Relaxed structures from a DFT study of a free-standing (010) film of 6 cation layers cut from monoclinic (P21/c) HfO2; with 2 × (O replaced by NH) on each face per 26 Å² cell

They can include metastable forms, forms that only their symmetry keeps from distorting, and reference structures, such as a clean host or a free molecule. Many lattices were held, and may come from another functional. Learned potentials proposed many of the starting structures, and made any amorphous part.

A film (4 H, 12 Hf, 4 N and 20 O atoms), relaxed in r2SCAN+rVV10:
40
Lattice="5.0868 0 0 0.8486 5.1799 0 0 0 30.7" pbc="T T F"
H 2.891 4.88 6.988
H 3.304 0.682 7.24
N 2.604 0.119 7.728
O 5.475 2.578 7.972
Hf 1.462 1.426 9.183
Hf 4.444 3.813 9.153
O 5.082 0.033 9.845
N 2.955 2.621 9.888
O 2.571 0.014 10.489
O 5.501 2.713 10.632
Hf 3.981 1.269 11.399
Hf 1.94 3.963 11.455
O 0.624 0.657 12.31
O 3.208 2.732 12.622
O 3.106 0.197 12.994
O 0.887 3.394 13.134
Hf 1.7 1.575 13.846
Hf 4.324 3.796 14.277
O 5.038 1.826 14.88
O 2.717 2.781 15.303
O 2.293 0.191 15.397
O 5.462 4.416 15.819
Hf 3.899 1.206 16.422
Hf 2.124 4.165 16.853
O 0.463 0.804 17.565
O 3.53 2.787 17.705
O 2.784 0.142 18.077
O 1.048 3.247 18.39
Hf 1.515 1.374 19.244
Hf 4.405 3.86 19.3
O 5.077 0.124 20.067
O 2.996 2.604 20.21
N 2.531 0.032 20.811
O 5.506 2.624 20.854
Hf 4.02 1.224 21.546
Hf 1.887 4.017 21.516
O 5.9 5.169 22.727
N 3.03 2.71 22.971
H 3.729 3.273 23.458
H 2.469 2.291 23.712
